Relaxed structures: Co3Cu on amorphous HfO2

The learned potential PET-MAD made the oxide and the electrode by melting and quenching. DFT then relaxed the atoms toward forces of 0.1 eV/Å.

A periodic stack of oxide and electrode (Co81Cu27Hf42O84), relaxed in r2SCAN:
234
Lattice="10.5 0 0 0 10.5 0 0 0 25.6578" pbc="T T T"
Hf 3.667 5.748 0.094
O 8.635 3.13 0.23
Hf 5.169 0.203 0.265
O 6.698 9.292 0.798
Hf 6.637 7.142 0.876
O 0.971 2.32 0.996
O 10.422 7.814 1.139
O 5.309 5.764 1.472
O 8.701 0.753 1.572
O 3.141 4.42 1.6
O 0.354 4.824 1.582
O 2.93 6.976 1.67
O 4.268 9.602 1.717
O 1.552 10.071 1.704
Hf 10.037 9.67 1.942
O 5.743 1.206 2.012
O 8.231 6.606 2.13
Hf 1.68 3.459 2.569
Hf 10.158 6.366 2.571
O 6.172 7.784 2.813
Hf 2.842 8.742 2.763
Hf 6.451 9.772 2.88
Hf 4.077 5.626 3.079
O 8.556 8.952 3.224
Hf 8.789 1.998 3.251
O 2.589 1.819 3.416
Hf 4.595 1.81 3.519
O 10.213 0.376 3.601
O 4.956 3.825 3.599
O 0.833 7.778 3.557
O 0.003 3.147 3.671
O 7.499 0.69 4.043
O 7.694 3.452 4.059
O 2.378 4.791 4.071
Hf 7.65 7.184 4.15
O 3.829 7.436 4.085
O 4.896 10.38 4.148
O 9.176 5.753 4.266
O 2.145 9.758 4.559
O 6.043 6.09 4.838
Hf 1.128 1.072 4.931
O 6.875 8.92 5.105
Hf 8.815 10.071 5.25
O 9.517 1.857 5.412
O 5.362 2.04 5.415
Hf 6.032 3.996 5.392
Hf 9.303 3.957 5.438
Hf 0.992 8.315 5.517
O 9.381 8.045 5.609
Hf 5.764 0.063 6.048
O 2.139 2.467 6.04
O 0.397 4.982 6.044
Hf 4.48 7.111 5.997
O 0.253 10.171 6.146
Hf 2.287 4.473 6.156
O 4.292 4.969 6.179
O 2.424 6.979 6.206
O 7.655 4.308 6.492
O 4.522 9.043 6.608
O 7.667 0.278 6.693
Co 9.481 7.275 7.425
Co 3.154 1.964 7.703
Co 10.48 5.072 7.932
Cu 1.618 7.271 8.02
Co 5.85 8.519 8.021
Co 4.527 4.25 8.066
Co 8.091 1.353 8.172
Co 7.035 3.739 8.275
Cu 0.062 0.868 8.545
Co 5.345 2.015 8.483
Co 4.076 10.222 8.479
Cu 6.074 6.22 8.593
Co 9.304 3.278 8.661
Cu 1.185 2.958 8.826
Cu 2.211 5.098 8.891
Co 10.143 9.002 8.868
Co 8.447 5.619 8.987
Cu 3.883 7.698 9.089
Cu 7.892 7.969 9.24
Co 6.376 10.468 9.17
Co 2.424 0.902 9.648
Co 10.416 6.809 9.606
Co 1.799 9.143 9.6
Co 3.496 3.063 9.856
Co 8.611 10.35 10.002
Co 4.199 5.556 10.061
Co 7.134 1.969 10.19
Co 5.734 3.894 10.233
Co 0.095 4.611 10.369
Co 5.764 8.69 10.443
Co 4.686 1.018 10.547
Co 9.563 2.026 10.543
Co 8.041 4.055 10.622
Co 2.119 6.989 10.584
Co 0.465 0.147 10.868
Cu 6.441 6.301 11.022
Co 3.619 9.36 10.97
Cu 1.373 2.568 11.2
Co 10.164 8.485 11.226
Co 2.408 4.71 11.312
Cu 8.787 6.277 11.449
Co 7.803 8.584 11.601
Co 6.718 0.151 11.735
Co 4.24 7.233 11.705
Co 0.516 6.264 12.11
Cu 2.376 0.52 12.161
Co 4.688 4.755 12.225
Cu 5.767 2.492 12.314
Co 9.587 3.937 12.347
Co 9.066 10.438 12.301
Co 8.083 2.096 12.409
Cu 3.452 2.701 12.396
Co 1.776 8.437 12.525
Co 7.095 4.63 12.731
Co 10.408 1.822 12.838
Cu 4.616 0.276 12.905
Cu 5.712 8.621 12.986
Co 2.786 6.169 13.064
Co 1.202 4.217 13.305
Cu 7.437 6.985 13.34
Co 9.665 8.027 13.522
Co 0.493 10.178 13.525
Co 5.14 6.199 13.923
Co 7.684 9.538 13.89
Co 1.856 2.02 14.044
Co 9.403 5.425 14.009
Co 3.613 8.291 14
Cu 6.607 1.315 14.298
Co 0.988 6.6 14.331
Co 8.073 3.365 14.406
Cu 5.657 3.735 14.537
Co 2.742 10.36 14.541
Co 9.072 0.917 14.612
Co 3.243 4.326 14.559
Cu 4.202 1.863 14.664
Co 10.305 3.036 14.867
Co 1.197 8.657 15.133
Co 7.206 5.571 15.231
Co 5.133 10.025 15.188
Co 3.135 6.523 15.496
Co 7.523 7.956 15.58
Co 0.747 0.762 15.684
Co 5.306 7.739 15.72
Co 9.524 9.328 15.658
Co 0.915 4.889 15.786
Cu 9.629 6.843 15.919
Co 7.358 10.309 16.134
Co 2.003 2.783 16.224
Co 5.039 5.47 16.286
Co 8.15 2.095 16.351
Co 9.002 4.458 16.382
Co 3.232 8.808 16.392
Cu 4.271 3.259 16.612
Co 3.381 0.674 16.671
Co 5.76 1.385 16.738
Cu 6.674 3.876 16.993
Co 1.489 7.114 16.989
Co 10.373 2.774 17.205
Co 9.533 0.471 17.337
Co 1.259 9.67 17.313
Cu 2.731 4.957 17.442
Cu 7.695 6.215 17.538
Cu 5.293 9.465 17.53
Co 10.443 5.6 17.844
Co 10.107 8.224 17.793
Cu 4.025 7.092 17.863
Cu 7.733 8.719 17.87
Co 1.594 1.338 18.013
O 6.037 2.164 18.613
O 8.345 10.463 19.035
Hf 4.17 2.79 19.222
O 7.48 7.218 19.353
O 5.435 9.355 19.487
Hf 6.518 0.524 19.64
O 2.898 4.429 19.552
O 4.756 6.805 19.628
Hf 0.976 3.562 19.666
O 0.202 5.398 19.694
O 2.372 1.903 19.819
Hf 10.109 0.217 19.91
O 10.051 2.211 20.325
Hf 9.079 6.378 20.335
O 1.466 9.977 20.298
O 5.25 4.084 20.477
O 9.797 8.526 20.551
O 4.707 1.176 20.669
Hf 6.106 7.896 20.692
O 8.335 4.604 20.862
Hf 3.915 5.631 20.967
O 7.253 1.683 21.156
Hf 2.96 0.491 21.276
Hf 1.221 8.218 21.317
O 2.16 6.466 21.428
Hf 6.819 3.584 21.533
O 6.924 9.682 21.59
O 0.987 3.64 21.77
O 9.681 0.364 21.946
O 7.829 7.216 21.987
O 3.043 9.084 21.99
O 10.264 6.421 22.134
O 4.88 7.137 22.209
Hf 9.931 2.389 22.391
O 3.377 4.513 22.625
Hf 8.848 9.015 22.554
O 2.57 1.464 22.913
Hf 6.542 0.766 22.956
Hf 1.338 5.25 22.978
O 0.453 8.827 22.995
O 5.481 2.582 23.059
O 6.99 4.782 23.129
O 8.062 2.349 23.37
O 9.808 4.191 23.516
Hf 8.674 6.003 23.571
Hf 3.921 8.297 23.691
Hf 3.622 2.948 23.869
O 5.078 10.03 23.905
O 8.003 10.262 23.91
O 2.469 6.809 24.241
O 0.084 1.815 24.341
O 9.008 7.881 24.268
O 2.006 4.07 24.682
Hf 6.825 3.7 24.802
O 0.129 5.967 24.753
O 2.344 9.311 24.838
Hf 0.582 7.986 24.885
O 4.854 4.133 25.099
O 4.976 7.287 25.127
Hf 8.743 1.108 25.231
O 6.594 1.505 25.158
O 7.561 5.643 25.332
Hf 1.633 0.615 25.528
O 3.524 1.429 25.477
Hf 0.051 3.837 25.464
O 10.245 10.07 25.536

A periodic stack of oxide and electrode (Co81Cu27Hf42O84), relaxed in r2SCAN:
234
Lattice="10.5 0 0 0 10.5 0 0 0 25.4789" pbc="T T T"
O 6.486 9.13 0.03
O 4.491 1.161 0.066
Hf 7.431 0.333 0.299
O 9.255 8.126 0.281
O 6.91 2.228 0.724
O 3.636 9.12 0.82
O 0.86 5.841 0.889
Hf 2.375 7.501 0.876
O 4.446 3.394 1.369
O 8.994 0.063 1.539
O 9.31 3.189 1.52
O 2.332 1.156 1.584
O 6.884 7.171 1.561
Hf 5.353 8.469 1.682
Hf 0.195 1.507 1.835
O 4.011 6.64 1.755
Hf 4.291 1.448 2.137
O 1.284 8.642 2.089
O 6.144 10.354 2.139
O 6.492 4.749 2.196
Hf 9.762 8.584 2.256
Hf 10.215 4.845 2.368
O 9.167 6.595 2.447
Hf 7.5 3.079 2.614
O 0.905 3.163 2.822
Hf 4.368 4.824 2.79
O 0.256 0.2 3.395
Hf 7.227 6.318 3.412
O 3.689 0.012 3.505
O 6.011 1.931 3.509
O 3.604 2.822 3.696
O 2.63 5.285 3.693
O 5.733 8.012 3.697
O 8.345 8.906 3.693
O 8.608 1.69 3.834
O 8.461 4.5 3.767
Hf 7.226 0.162 3.978
O 0.326 7.995 4.213
Hf 1.867 9.702 4.243
O 0.287 5.197 4.292
O 5.53 5.25 4.372
Hf 1.817 3.502 4.597
O 2.948 7.93 4.559
O 1.835 1.47 5.016
Hf 1.634 6.49 5.129
Hf 4.134 1.285 5.199
O 8.164 6.725 5.202
Hf 10.12 1.149 5.259
O 5.748 10.411 5.309
Hf 4.709 8.555 5.374
Hf 9.344 8.383 5.58
O 10.306 3.132 5.675
O 8.497 10.385 5.678
Hf 9.215 4.974 5.777
O 0.498 9.811 5.86
O 3.269 10.01 5.882
O 4.58 3.028 6.092
O 2.161 4.821 6.187
O 7.334 4.339 6.273
O 5.105 6.862 6.289
Hf 5.433 4.844 6.416
O 10.433 6.638 6.385
Cu 8.492 0.579 7.55
Co 10.129 2.672 7.698
Co 3.867 2.533 7.788
Co 3.112 10.283 7.755
Co 1.68 4 7.896
Co 0.47 9.88 7.858
Co 7.621 4.396 8.131
Co 4.828 7.353 8.102
Cu 2.361 7.877 8.18
Co 1.674 1.577 8.323
Cu 0.02 7.248 8.302
Cu 8.61 8.799 8.291
Cu 6.212 1.2 8.522
Co 3.708 4.869 8.639
Co 6.24 9.272 8.663
Co 9.825 4.831 8.91
Co 7.777 6.647 9.039
Co 8.334 2.438 9.12
Co 10.15 0.908 9.512
Co 3.993 0.962 9.526
Co 5.377 3.23 9.517
Co 5.848 5.479 9.556
Co 3.918 9.041 9.617
Co 1.8 10.101 9.763
Co 2.744 2.937 9.875
Co 7.965 0.211 9.95
Co 0.37 3.117 9.997
Co 1.562 5.314 9.954
Co 3.656 6.714 10.051
Co 10.189 9.079 10.093
Co 5.746 7.7 10.294
Co 8.019 4.329 10.443
Co 1.576 7.657 10.439
Cu 9.685 6.711 10.532
Co 7.89 8.557 10.659
Co 5.673 10.277 10.766
Co 6.806 2.007 10.912
Co 3.922 4.591 10.956
Cu 1.078 1.317 11.499
Co 9.153 2.312 11.496
Co 7.395 6.324 11.492
Co 3.252 0.058 11.57
Cu 4.443 2.184 11.723
Co 6.048 4.192 11.751
Cu 10.313 4.761 11.779
Co 3.572 8.316 11.945
Co 9.484 10.436 11.896
Co 1.968 3.581 12.051
Co 2.591 6.068 12.144
Cu 1.164 9.354 12.133
Co 5.047 6.308 12.28
Co 6.224 8.419 12.384
Co 7.298 0.115 12.481
Cu 0.424 7.058 12.527
Co 8.729 8.172 12.779
Cu 8.218 4.251 12.857
Co 4.953 0.016 13.12
Co 6.574 2.351 13.197
Co 3.908 4.052 13.27
Co 2.618 1.56 13.361
Co 0.19 3.093 13.595
Co 8.727 1.819 13.827
Co 7.327 6.574 13.784
Cu 0.448 0.559 13.882
Co 1.505 5.165 13.917
Co 4.581 8.231 14.038
Co 2.638 9.731 14.02
Cu 9.608 5.835 14.094
Co 2.218 7.443 14.178
Cu 6.147 4.522 14.299
Cu 0.134 8.666 14.307
Co 4.615 2.115 14.38
Co 4.017 5.999 14.399
Cu 8.759 10.062 14.422
Co 6.766 8.876 14.521
Co 6.596 0.63 14.833
Co 2.24 3.189 14.987
Co 8.467 3.772 15.127
Co 4.364 10.286 15.405
Co 5.913 6.718 15.556
Co 8.578 7.861 15.602
Co 10.392 2.047 15.743
Co 1.932 0.798 15.912
Co 4.292 4.176 15.864
Cu 0.266 4.354 15.888
Co 0.518 6.831 15.896
Cu 6.367 2.714 16.007
Co 2.456 5.618 16.142
Co 3.617 7.812 16.114
Co 1.615 8.966 16.208
Co 8.277 1.251 16.316
Co 10.072 10.22 16.375
Co 3.819 1.874 16.527
Co 8.885 5.788 16.484
Co 5.732 8.764 16.6
Cu 6.723 4.856 16.89
Cu 5.816 0.639 17.153
Co 7.846 9.617 17.2
Cu 8.842 3.439 17.331
Co 2.371 3.541 17.295
Cu 4.656 6.109 17.534
Co 10.026 8.174 17.526
Co 3.505 9.858 17.475
Cu 7.31 7.158 17.698
Co 4.904 3.514 17.943
Cu 0.365 5.5 17.968
Cu 1.979 7.417 18.007
Cu 1.123 10.174 18.167
O 1.843 2.961 19.037
Hf 7.5 1.271 19.171
O 5.45 2.024 19.159
O 8.694 2.973 19.191
Hf 3.243 1.427 19.334
O 4.659 7.19 19.308
O 7.49 9.781 19.321
Hf 5.623 8.901 19.419
O 4.037 10.064 19.509
O 4.654 4.417 19.628
Hf 8.283 5.063 19.615
O 1.965 6.19 19.692
O 7.265 6.849 19.744
O 10.311 4.768 19.85
O 1.297 0.627 19.869
Hf 0.136 2.562 19.953
O 9.686 7.887 20.329
Hf 3.736 5.986 20.474
O 9.283 0.975 20.554
Hf 0.063 9.724 20.811
O 7.165 4.089 20.94
Hf 5.395 3.068 21.043
Hf 0.442 6.41 21.046
O 6.626 1.338 21.062
O 3.544 2.179 21.245
O 1.566 8.325 21.201
Hf 7.862 7.629 21.509
O 6.119 8.802 21.549
O 8.925 5.781 21.666
O 0.791 2.639 21.8
O 4.129 4.579 21.989
O 8.834 9.484 22.04
O 3.891 7.159 22.252
Hf 7.96 0.86 22.384
O 1.499 5.245 22.394
O 6.496 6.117 22.588
Hf 2.535 3.361 22.693
O 0.568 10.31 22.756
O 8.831 2.62 22.955
Hf 7.674 4.478 22.966
Hf 2.314 8.23 23.045
O 6.092 3.053 23.075
O 0.211 7.34 23.137
Hf 5.613 9.058 23.523
O 7.866 8.059 23.626
O 3.69 9.622 23.574
O 6.492 0.357 23.71
O 2.335 1.64 23.744
Hf 0.163 1.767 23.655
Hf 4.629 5.768 23.655
Hf 9.799 9.003 24.014
O 8.939 0.393 24.289
O 0.765 3.624 24.272
O 3.723 4.026 24.338
Hf 0.53 5.558 24.338
O 8.942 5.473 24.432
O 2.582 6.624 24.453
O 5.366 7.323 24.683
O 6.364 4.898 24.786
O 1.415 8.936 24.85
Hf 5.332 2.989 25.024
Hf 7.436 6.81 25.148
Hf 2.595 0.254 25.202
O 0.571 0.927 25.44

A periodic stack of oxide and electrode (Co81Cu27Hf42O84), relaxed in r2SCAN:
234
Lattice="10.5 0 0 0 10.5 0 0 0 25.3061" pbc="T T T"
Hf 2.507 10.088 0.046
O 0.819 0.684 0.133
Hf 0.789 4.293 0.191
O 7.535 2.988 0.638
Hf 5.798 9.549 0.75
O 9.434 6.027 0.936
O 6.823 5.424 0.953
O 10.033 3.094 1.152
O 1.595 6.071 1.158
O 4.659 2.824 1.345
O 4.186 6.173 1.309
O 2.35 3.639 1.422
Hf 9.877 0.848 1.538
O 7.245 7.943 1.483
O 3.812 0.143 1.551
O 9.659 9.265 1.573
O 1.862 9.017 1.708
Hf 6.354 1.849 1.834
Hf 8.462 4.367 1.897
Hf 0.278 7.625 1.873
O 7.205 10.481 1.99
O 4.984 8.502 2.29
Hf 5.952 6.574 2.429
O 1.088 1.115 2.584
Hf 3.152 2.056 2.762
Hf 2.91 5.407 2.815
O 7.976 2.457 3.035
Hf 3.318 9.071 3.162
Hf 8.072 9.116 3.233
O 5.112 1.458 3.427
O 7.184 5.158 3.366
O 1.975 7.391 3.414
O 9.767 4.779 3.493
O 9.586 7.582 3.589
O 9.465 0.21 3.686
O 3.774 3.773 3.676
O 4.472 6.359 3.851
O 2.969 0.345 4.113
O 6.955 7.597 4.124
O 1.704 2.599 4.498
Hf 0.859 0.654 4.565
O 1.792 5.179 4.561
Hf 8.433 6.091 4.646
O 7.084 10.36 4.637
Hf 8.133 1.588 4.836
O 4.551 8.976 4.934
Hf 4.984 0.505 5.209
Hf 0.129 3.949 5.202
O 1.107 9.243 5.334
Hf 1.314 7.185 5.383
O 10.032 1.942 5.502
O 8.454 3.989 5.549
O 6.343 2.205 5.638
Hf 3.163 3.722 5.689
Hf 5.128 7.086 5.662
O 10.173 6.006 5.854
O 3.767 1.892 6.134
O 4.812 4.832 6.054
O 3.135 6.936 6.106
O 7.004 6.156 6.2
Hf 6.625 4.063 6.483
O 1.472 4.006 6.824
Co 1.079 9.187 7.393
Cu 8.128 10.212 7.423
Cu 7.504 7.777 7.468
Co 6.341 1.493 7.565
Cu 8.743 2.197 7.612
Co 5.778 9.685 7.571
Co 10.221 6.742 7.705
Co 3.127 7.314 7.963
Co 4.131 1.431 8.067
Cu 1.776 0.965 8.213
Cu 8.973 4.566 8.236
Co 3.389 9.603 8.292
Cu 0.502 3.066 8.351
Cu 2.067 5.075 8.485
Co 9.63 8.761 8.624
Cu 10.053 0.612 8.654
Co 6.635 5.613 8.691
Co 4.806 3.722 8.843
Co 5.316 7.836 8.815
Co 7.014 3.239 9.046
Co 1.204 7.513 9.228
Co 8.664 6.765 9.388
Co 7.468 0.94 9.495
Co 4.323 5.874 9.479
Cu 2.634 2.906 9.613
Co 7.43 8.981 9.611
Co 5.315 10.354 9.72
Cu 9.352 2.628 9.997
Cu 0.051 5.243 10.018
Co 1.113 9.708 10.029
Co 3.13 0.471 10.15
Co 3.351 8.418 10.317
Co 5.09 2.072 10.43
Co 8.111 4.698 10.461
Co 6.674 6.819 10.618
Cu 0.838 1.544 10.726
Co 2.326 6.063 10.712
Co 9.143 10.379 10.768
Co 9.862 8.132 10.884
Co 5.908 4.542 10.954
Co 5.495 8.666 11.212
Co 7.358 2.569 11.394
Co 3.726 4.256 11.402
Co 1.424 3.989 11.739
Co 4.547 6.562 11.733
Co 1.479 8.061 11.687
Co 6.827 0.309 11.782
Cu 2.991 2.073 11.899
Co 8.708 6.32 11.86
Co 7.807 8.598 11.96
Co 9.612 3.975 12.135
Co 4.482 0.17 12.201
Co 9.249 1.557 12.366
Co 0.435 6.132 12.366
Co 2.18 10.33 12.359
Co 5.303 2.514 12.713
Co 10.398 10.016 12.685
Co 3.593 8.38 12.807
Co 7.312 4.276 13.009
Co 6.715 6.619 12.967
Co 2.726 5.994 13.128
Co 0.922 2.017 13.156
Co 5.068 4.892 13.293
Co 9.582 7.934 13.376
Co 5.898 9.006 13.413
Co 3.09 3.631 13.78
Co 1.41 8.494 13.922
Co 8.048 10.048 13.863
Cu 7.488 2.023 13.961
Co 0.907 4.458 13.99
Co 8.901 5.559 14.123
Co 5.693 0.603 14.234
Co 3.394 1.385 14.243
Cu 9.454 3.181 14.37
Co 4.921 7.229 14.459
Co 1.358 0.124 14.705
Co 9.696 0.853 14.774
Co 0.382 6.545 14.777
Co 7.594 7.895 14.762
Co 3.736 9.526 14.823
Cu 5.608 3.117 15.092
Cu 6.588 5.57 15.156
Co 2.614 7.062 15.186
Co 4.102 5.27 15.33
Co 1.187 2.455 15.359
Cu 10.01 8.927 15.575
Co 5.924 9.188 15.867
Co 7.539 0.593 16.035
Co 7.825 3.87 16.086
Co 5.017 0.97 16.348
Cu 3.512 3.042 16.278
Cu 10.168 4.549 16.304
Cu 1.965 4.934 16.29
Co 1.921 9.02 16.304
Cu 8.831 6.603 16.355
Co 2.68 0.817 16.54
Co 9.404 2.228 16.64
Co 4.087 7.286 16.821
Co 0.393 0.423 17.027
Cu 0.715 6.973 16.975
Co 6.443 7.127 16.994
Cu 5.538 4.569 17.121
Cu 8.15 8.943 17.101
Co 3.992 9.587 17.3
Co 6.717 2.305 17.437
Cu 1.292 2.881 17.57
Cu 6.293 10.276 18.061
Co 8.683 0.749 18.179
O 4.204 4.388 18.588
O 3.745 8.05 18.675
O 0.813 6.82 18.85
O 6.42 6.386 19.002
O 0.654 10.24 18.958
O 6.236 2.788 19.305
O 9.226 4.632 19.283
Hf 0.675 4.91 19.423
O 1.728 3.14 19.484
Hf 4.261 6.206 19.495
Hf 7.329 4.579 19.695
O 8.856 8.59 19.718
Hf 0.327 8.44 19.773
Hf 0.57 1.468 19.892
O 6.127 9.979 19.993
O 3.145 0.991 20.14
O 9.038 1.401 20.057
Hf 4.088 3.015 20.078
Hf 3.947 9.553 20.083
Hf 7.067 8.011 20.16
O 2.568 5.61 20.481
Hf 7.007 1.403 20.695
O 5.216 4.832 20.897
O 4.949 7.67 20.915
O 2.057 8.947 20.871
O 7.735 6.067 21.232
O 5.13 1.84 21.426
O 0.323 4.684 21.437
O 7.428 3.409 21.497
O 0.05 7.401 21.561
O 1.125 1.528 21.794
O 3.155 3.303 21.957
O 7.067 8.604 22.07
O 4.318 9.908 22.124
Hf 3.235 1.169 22.313
Hf 2.141 5.009 22.398
Hf 9.493 5.89 22.512
O 7.45 0.729 22.573
Hf 6.33 4.811 22.608
O 10.165 9.929 22.688
Hf 1.291 8.506 22.76
O 2.939 7.099 22.928
Hf 5.19 8.257 22.897
O 2.071 10.269 23.333
Hf 8.356 9.558 23.385
O 9.31 2.753 23.541
Hf 0.178 1.382 23.602
O 8.051 5.137 23.75
O 5.776 6.455 23.705
O 0.603 5.564 23.794
O 9.052 7.586 23.753
O 5.67 3.388 23.868
Hf 7.484 2.155 24.111
O 1.529 2.988 24.169
O 3.607 1.326 24.344
O 3.157 4.981 24.288
O 6.728 8.732 24.476
O 8.845 0.567 24.817
O 1.46 8.206 24.791
O 4.157 8.671 24.846
Hf 3.859 3.176 24.908
Hf 7.631 6.762 25.014
Hf 3.02 6.851 25.048
O 6.133 0.906 25.273

A periodic stack of oxide and electrode (Co81Cu27Hf42O84), relaxed in r2SCAN:
234
Lattice="10.5 0 0 0 10.5 0 0 0 25.4221" pbc="T T T"
O 9.459 8.349 0.049
O 9.902 0.332 0.06
Hf 3.663 1.77 0.101
Hf 3.534 7.077 0.345
O 1.722 1.187 0.619
Hf 7.844 7.133 0.563
O 4.663 5.52 0.916
O 7.612 10.245 0.957
O 9.325 2.871 1.089
O 9.588 5.953 1.054
O 3.45 8.972 1.138
O 3.287 3.277 1.336
O 1.864 6.268 1.277
O 5.937 2.802 1.413
O 5.903 7.763 1.374
O 7.219 5.32 1.62
Hf 7.702 1.743 1.749
Hf 5.518 9.791 1.65
O 1.009 9.358 1.77
Hf 9.53 9.517 1.944
O 3.982 0.873 2.104
Hf 9.1 4.506 2.38
O 8.263 7.991 2.411
Hf 5.6 6.042 2.669
O 9.149 0.716 2.909
Hf 4.38 2.802 2.913
Hf 2.628 9.986 2.891
O 6.425 0.605 2.957
O 0.447 4.09 3.144
O 3.714 6.737 3.12
Hf 2.005 5.569 3.158
O 7.895 3.086 3.333
O 4.61 9.426 3.565
O 1.96 1.063 3.848
O 5.597 4.359 3.754
O 2.926 3.903 3.885
O 9.934 9.014 4.015
O 8.69 5.655 4.095
O 6.105 7.166 4.318
O 0.766 6.514 4.362
Hf 8.062 7.7 4.36
Hf 1.269 2.764 4.522
O 2.353 8.772 4.583
O 5.086 2.063 4.812
Hf 5.826 0.17 4.882
Hf 9.217 0.383 4.937
Hf 6.834 3.326 5.05
Hf 4.188 7.833 4.951
O 7.523 9.515 4.988
O 10.069 2.127 5.184
O 7.478 1.412 5.41
Hf 0.654 8.254 5.552
O 3.605 6.052 5.703
Hf 9.829 5.414 5.848
O 1.086 4.313 5.969
O 9.158 7.407 6.005
O 4.908 9.301 6.085
O 8.22 4.188 6.268
O 10.419 9.963 6.345
O 0.765 6.696 6.925
Cu 5.186 5.805 7.038
Hf 2.412 5.54 7.172
Cu 7.491 0.649 7.252
Cu 3.373 1.386 7.418
Cu 1.442 2.96 7.415
Cu 1.316 0.087 7.585
Co 5.608 2.3 7.742
Co 5.008 8.456 7.787
Co 8.49 7.598 7.902
Co 8.002 5.285 7.976
Co 7.832 2.973 8.074
Co 9.454 9.811 8.199
Cu 9.948 1.764 8.355
Co 3.843 3.652 8.353
Co 5.434 0.163 8.617
Co 2.92 7.923 8.633
Cu 10.085 4.204 8.835
Co 6.014 4.423 8.821
Co 0.07 6.705 8.832
Co 6.422 6.895 8.866
Co 7.263 9.197 9.138
Co 3.17 10.121 9.216
Co 1.721 1.684 9.287
Co 4.181 6.003 9.279
Co 7.911 0.982 9.459
Co 0.963 8.984 9.513
Cu 1.834 4.138 9.633
Co 4.037 1.709 9.78
Co 6.213 2.431 10.031
Co 8.422 6.192 10.045
Co 1.972 6.5 10.149
Co 9.282 8.352 10.123
Co 4.88 8.456 10.096
Co 9.878 0.227 10.348
Co 8.22 3.798 10.332
Co 4.274 4 10.677
Co 10.479 2.563 10.784
Co 6.04 10.498 10.849
Co 6.111 5.58 10.887
Co 1.559 0.26 11.011
Co 2.709 8.574 11.123
Cu 10.41 5.234 11.151
Co 6.97 7.851 11.182
Co 2.499 2.389 11.457
Co 3.955 6.563 11.558
Co 3.763 0.102 11.705
Co 7.834 1.537 11.7
Co 8.29 9.746 11.831
Cu 2.224 4.743 11.897
Co 4.922 2.015 12.022
Co 6.611 3.589 12.083
Co 8.055 5.477 12.314
Cu 0.382 9.182 12.352
Cu 1.528 6.936 12.493
Cu 9.333 7.428 12.453
Co 4.89 8.679 12.467
Co 10.008 1.043 12.599
Co 9.142 3.477 12.626
Co 4.52 4.647 12.9
Co 5.922 6.602 13.044
Co 6.245 0.185 13.155
Co 1.836 0.805 13.236
Co 0.858 3.149 13.198
Co 7.214 8.485 13.513
Co 2.727 9.122 13.52
Co 3.227 2.775 13.675
Co 10.401 5.494 13.72
Co 7.745 2.196 13.985
Co 5.551 2.53 14.126
Co 6.624 4.643 14.141
Cu 3.679 6.808 14.1
Co 4.087 0.493 14.198
Co 2.275 4.803 14.253
Cu 8.465 10.465 14.283
Co 8.082 6.452 14.5
Co 1.116 7.867 14.581
Co 10.026 1.945 14.726
Co 0.411 10.171 14.694
Co 9.434 8.313 14.848
Co 5.07 8.87 14.785
Co 8.707 4.129 14.924
Co 4.553 4.465 15.258
Cu 1.819 1.879 15.409
Co 5.94 6.647 15.444
Co 6.302 0.612 15.515
Co 0.398 4.057 15.563
Co 4.233 2.122 15.941
Co 1.802 6.244 15.942
Co 9.964 6.223 15.932
Cu 7.261 8.771 15.874
Co 3.152 8.259 16.02
Co 6.53 3.479 16.175
Cu 8.275 1.873 16.428
Cu 2.017 10.298 16.435
Co 2.546 3.925 16.451
Cu 9.222 10.115 16.581
Co 3.933 6.1 16.689
Co 4.448 10.288 16.676
Cu 0.547 8.359 16.848
Cu 7.976 6.884 17.079
Cu 8.781 4.46 17.32
Cu 5.301 8.031 17.345
Cu 0.711 2.517 17.46
Co 6.06 5.382 17.473
Co 5.873 1.779 17.574
Co 4.375 3.72 17.696
Cu 0.749 5.023 17.735
Co 2.984 1.529 17.834
Cu 6.779 10.03 17.758
O 9.702 1.16 17.906
O 0.795 8.647 18.785
Hf 0.615 0.095 19.003
O 8.269 3.769 19.087
Hf 8.336 1.834 19.384
O 1.808 5.659 19.364
O 4.078 7.92 19.428
O 6.307 1.786 19.456
O 3.538 3.881 19.492
O 6.053 5.596 19.52
Hf 4.066 5.935 19.522
O 3.643 0.483 19.589
O 6.614 9.466 19.612
O 8.845 7.308 19.731
Hf 0.376 7 19.854
O 9.267 10.283 20.028
Hf 4.516 2.254 20.214
Hf 1.383 3.729 20.215
O 10.392 2.283 20.302
Hf 7.952 5.38 20.277
Hf 4.716 9.48 20.366
O 10.072 5.121 20.634
O 1.207 0.166 20.929
Hf 7.933 8.737 20.888
O 2.705 2.473 21.343
O 8.039 1.567 21.404
O 1.088 7.587 21.527
O 3.743 6.016 21.584
O 5.213 3.397 21.734
O 7.439 6.834 21.688
Hf 9.942 0.787 21.839
O 4.749 0.783 22.002
O 7.981 4.197 21.965
O 6.009 8.805 21.981
O 3.375 9.186 21.993
O 1.453 4.421 22.104
Hf 2.568 0.694 22.334
O 8.966 9.561 22.503
Hf 6.801 2.522 22.725
Hf 9.946 4.475 22.688
Hf 2.657 7.357 22.65
Hf 3.472 4.08 22.984
O 9.889 2.373 23.193
Hf 6.157 6.869 23.192
O 0.81 0.266 23.41
O 9.922 6.284 23.413
Hf 5.157 9.91 23.549
O 6.937 0.573 23.578
O 5.137 5.211 23.631
O 2.36 2.494 23.926
O 4.434 7.862 24.004
O 2.629 5.759 24.11
O 3.191 10.477 24.196
O 4.819 2.901 24.255
O 6.965 8.432 24.417
Hf 8.348 9.9 24.404
O 7.463 3.145 24.47
O 7.273 5.889 24.55
O 1.735 7.961 24.527
O 0.343 4.266 24.694
Hf 0.311 2.301 25.008
Hf 0.505 6.228 25.05
Hf 1.405 9.87 25.173
Hf 6.067 4.292 25.277
O 5.238 0.29 25.409
